Relaxed structures from a DFT study of the gas-phase reaction Al(CH3CH(CH3)O)(CH3)2 + cyclo[OSiH2OSiH2OSiH2] → Al(OSiH2OSiH2OSiH2CH3)(CH3CH(CH3)O)(CH3); second reactant: a molecular model of a siloxane ring of three Si, surface modeled: silica

They can include metastable forms and fragments. Learned potentials proposed many of the starting structures.

A free molecule (6 H, 3 O and 3 Si atoms, singlet), relaxed in ωB97X-D3(BJ):
12
pbc="F F F"
O -0.906 0.66 -1.048
Si -0.399 1.677 0.135
H -1.572 2.202 0.868
H 0.389 2.775 -0.468
O 0.552 0.829 1.167
Si 1.024 -0.743 1.179
H 0.542 -1.39 2.42
H 2.498 -0.814 1.077
O 0.352 -1.489 -0.119
Si -0.625 -0.935 -1.314
H -1.908 -1.671 -1.279
H 0.052 -1.102 -2.619

A free molecule (1 Al, 5 C, 19 H, 4 O and 3 Si atoms, singlet), relaxed in ωB97X-D3(BJ):
32
pbc="F F F"
Al 0.1 -1.025 0.395
C 1.704 -2.094 0.104
H 2.169 -2.391 1.061
H 2.468 -1.543 -0.472
H 1.493 -3.026 -0.445
C -0.749 1.013 -3.032
H -1.834 1.124 -2.876
H -0.558 0.918 -4.112
H -0.253 1.928 -2.674
C -0.236 -0.208 -2.274
H 0.858 -0.286 -2.442
C -0.888 -1.498 -2.765
H -0.491 -2.369 -2.218
H -1.977 -1.456 -2.602
H -0.698 -1.659 -3.839
O -0.484 -0.027 -0.892
C -0.72 2.853 0.282
H -1.444 2.244 -0.273
H -0.539 3.792 -0.267
H -1.139 3.115 1.266
Si 0.873 1.942 0.497
H 1.643 1.618 -0.718
H 1.767 2.733 1.395
O 0.668 0.518 1.426
Si 0.869 0.493 3.104
H 0.275 1.753 3.604
H 2.315 0.418 3.388
O 0.103 -0.81 3.661
Si -1.086 -1.819 3.063
H -2.373 -1.381 3.656
H -0.74 -3.181 3.535
O -1.094 -1.688 1.464

The reactants' complex (1 Al, 5 C, 19 H, 4 O and 3 Si atoms, singlet), relaxed in ωB97X-D3(BJ):
32
pbc="F F F"
Al 1.215 -0.251 0.06
C 2.272 -0.518 1.68
H 2.693 -1.537 1.737
H 3.132 0.174 1.723
H 1.676 -0.36 2.595
C 1.981 -0.438 -1.725
H 1.251 -0.197 -2.516
H 2.85 0.228 -1.865
H 2.342 -1.464 -1.915
C -1.148 -2.517 -1.338
H -1.494 -1.765 -2.062
H -0.105 -2.776 -1.583
H -1.764 -3.423 -1.451
C -1.243 -1.975 0.082
H -2.298 -1.729 0.306
C -0.731 -2.952 1.131
H -0.802 -2.511 2.137
H -1.312 -3.887 1.113
H 0.326 -3.203 0.939
O -0.514 -0.755 0.185
O -1.931 2.569 0.333
Si -1.408 0.947 0.233
H -2.013 0.618 -1.08
H -2.042 0.508 1.494
O 0.3 1.402 0.209
Si 0.969 2.922 0.439
H 2.355 2.823 -0.063
H 0.927 3.224 1.886
O 0.117 4.004 -0.426
Si -1.541 3.908 -0.493
H -1.931 3.832 -1.922
H -2.128 5.101 0.154
